Relaxed structures: P-6m2 WN(0001) on P63/m Si3N4(0001)

7 cells of WN(0001) on 1 of Si3N4(0001), with [5-4-10] along [11-20]; the film is strained by +0.9% and +0.9% in the plane and −0.5% along its normal. The learned potential PET-MAD placed the film on the substrate, for up to three pairs of terminations. DFT then relaxed up to 6 Å on each side of the interface, with the rest of the substrate held and the rest of the film rigid, and the same atoms of each slab alone.

The interface (80 N, 39 Si and 28 W atoms), relaxed in r2SCAN+rVV10:
147
Lattice="7.5971 0 0 -3.7985 6.5793 0 0 0 43.2" pbc="T T F"
N -0.004 4.39 6.965
N 5.223 0.261 7.158
N 1.411 1.934 7.164
N 4.756 4.396 7.161
Si 0.042 2.711 7.431
Si -1.481 5.187 7.433
Si 1.431 5.266 7.428
Si 5.189 1.179 8.562
Si 2.226 1.498 8.564
N 3.799 2.194 8.621
Si 3.978 3.906 8.565
N -1.04 2.274 8.661
N 2.345 4.546 8.662
N -1.315 6.343 8.663
N 5.251 0.237 10.083
N 1.377 1.915 10.084
Si -0.185 2.654 10.135
N -0.002 4.386 10.081
N 4.764 4.431 10.085
Si 1.59 5.095 10.137
Si -1.41 5.412 10.137
Si 5.178 1.157 11.546
Si 2.211 1.518 11.546
Si 4.006 3.905 11.546
N -1.023 2.185 11.56
N 3.799 2.193 11.55
N 2.416 4.599 11.56
N -1.394 6.373 11.561
N 5.205 0.201 13.002
N 1.37 1.972 13.002
Si -0.215 2.672 13.002
N 0 4.386 13.002
N 4.821 4.407 13.002
Si 1.592 5.057 13.002
Si -1.377 5.43 13.002
Si 5.176 1.149 14.454
Si 2.206 1.522 14.454
N -1.022 2.172 14.454
N 3.799 2.193 14.454
Si 4.014 3.907 14.454
N 2.428 4.608 14.454
N -1.406 6.378 14.454
N 5.205 0.201 15.905
N 1.37 1.972 15.905
Si -0.215 2.672 15.905
N 0 4.386 15.905
N 4.821 4.407 15.905
Si 1.592 5.057 15.905
Si -1.377 5.43 15.905
Si 5.176 1.149 17.356
Si 2.206 1.522 17.356
N -1.022 2.172 17.356
N 3.799 2.193 17.356
Si 4.014 3.907 17.356
N 2.428 4.608 17.356
N -1.406 6.378 17.356
N 5.205 0.201 18.808
N 1.37 1.972 18.808
Si -0.215 2.672 18.808
N 0 4.386 18.808
N 4.821 4.407 18.808
Si 1.592 5.057 18.808
Si -1.377 5.43 18.808
N 2.424 4.58 20.23
Si 5.185 1.145 20.256
Si 2.196 1.531 20.295
N -1.008 2.165 20.261
N 3.802 2.184 20.287
Si 4.015 3.897 20.261
N -1.43 6.383 20.256
N 5.209 0.157 21.671
Si -0.211 2.67 21.72
N -0.033 4.395 21.732
N 4.812 4.392 21.722
Si 1.578 5.015 21.663
Si -1.414 5.446 21.705
N 1.384 2.003 21.778
N 2.412 4.415 23.045
Si 5.187 1.042 23.147
N -1.064 2.128 23.112
N -1.493 6.453 23.118
Si 4.03 3.857 23.182
Si 2.231 1.592 23.3
N 3.86 2.141 23.251
N 1.54 6.521 24.445
N -0.122 4.384 24.493
Si 1.607 4.785 24.517
N 4.852 4.411 24.631
Si -1.404 5.611 24.596
Si -0.815 2.782 24.673
N 1.788 1.995 25.06
W 5.545 0.014 26.38
W 2.788 0.797 26.493
W 0.231 1.692 26.545
W 5.085 2.803 26.502
W 4.441 5.409 26.518
W 2.327 3.55 26.555
W -0.297 4.563 26.652
N 4.521 1.121 27.934
N 7.19 0.161 28.007
N -0.93 2.985 28.006
N 3.929 3.965 28.014
N -1.471 5.781 27.972
N 1.787 2.03 28.107
N 1.256 4.902 28.053
W 2.888 0.777 29.376
W 0.158 1.728 29.417
W 5.039 2.677 29.379
W 2.323 3.619 29.406
W -0.377 4.548 29.441
W -3.086 5.506 29.402
W 1.791 6.444 29.383
N 7.228 0.166 30.84
N 4.505 1.113 30.806
N 1.801 2.041 30.85
N -0.929 2.983 30.841
N 3.967 3.932 30.825
N 1.254 4.873 30.841
N -1.46 5.804 30.833
W 2.883 0.802 32.251
W 0.17 1.742 32.251
W 5.054 2.681 32.251
W 2.341 3.621 32.251
W -0.372 4.561 32.251
W -3.086 5.501 32.251
W 1.798 6.441 32.251
N 7.225 0.175 33.607
N 4.512 1.115 33.607
N 1.799 2.055 33.607
N -0.914 2.995 33.607
N 3.969 3.934 33.607
N 1.256 4.874 33.607
N -1.457 5.814 33.607
W 2.886 0.801 35.151
W 0.172 1.741 35.151
W 5.056 2.681 35.151
W 2.343 3.621 35.151
W -0.37 4.561 35.151
W -3.083 5.5 35.151
W 1.8 6.44 35.151
N 7.227 0.172 36.268
N 4.513 1.112 36.268
N 1.8 2.051 36.268
N -0.913 2.991 36.268
N 3.971 3.931 36.268
N 1.257 4.871 36.268
N -1.456 5.811 36.268

The strained slab of P-6m2 WN(0001) alone (28 N and 28 W atoms), relaxed in r2SCAN+rVV10:
56
Lattice="7.5971 0 0 -3.7985 6.5793 0 0 0 23.04" pbc="T T F"
W 2.887 0.792 6.676
W 0.174 1.732 6.676
W 5.058 2.672 6.676
W 2.344 3.612 6.676
W -0.369 4.551 6.676
W -3.082 5.491 6.676
W 1.802 6.431 6.676
N 7.229 0.163 8.081
N 4.516 1.103 8.081
N 1.803 2.042 8.08
N -0.911 2.982 8.08
N 3.973 3.922 8.081
N 1.26 4.862 8.081
N -1.453 5.802 8.08
W 2.88 0.795 9.475
W 0.167 1.736 9.475
W 5.051 2.675 9.475
W 2.337 3.615 9.475
W -0.376 4.555 9.475
W -3.089 5.495 9.475
W 1.795 6.435 9.475
N 7.223 0.172 10.916
N 4.51 1.111 10.916
N 1.797 2.051 10.916
N -0.917 2.991 10.916
N 3.967 3.931 10.916
N 1.254 4.871 10.916
N -1.459 5.811 10.916
W 2.875 0.802 12.335
W 0.162 1.742 12.335
W 5.045 2.682 12.335
W 2.332 3.622 12.335
W -0.381 4.562 12.335
W -3.094 5.502 12.335
W 1.79 6.441 12.335
N 7.217 0.175 13.692
N 4.504 1.115 13.692
N 1.79 2.055 13.692
N -0.923 2.995 13.692
N 3.961 3.935 13.692
N 1.248 4.875 13.692
N -1.465 5.815 13.692
W 2.877 0.801 15.236
W 0.164 1.741 15.236
W 5.048 2.681 15.236
W 2.335 3.621 15.236
W -0.379 4.561 15.236
W -3.092 5.501 15.236
W 1.792 6.441 15.236
N 7.218 0.172 16.353
N 4.505 1.112 16.353
N 1.792 2.052 16.353
N -0.922 2.992 16.353
N 3.962 3.932 16.353
N 1.249 4.872 16.353
N -1.464 5.812 16.353
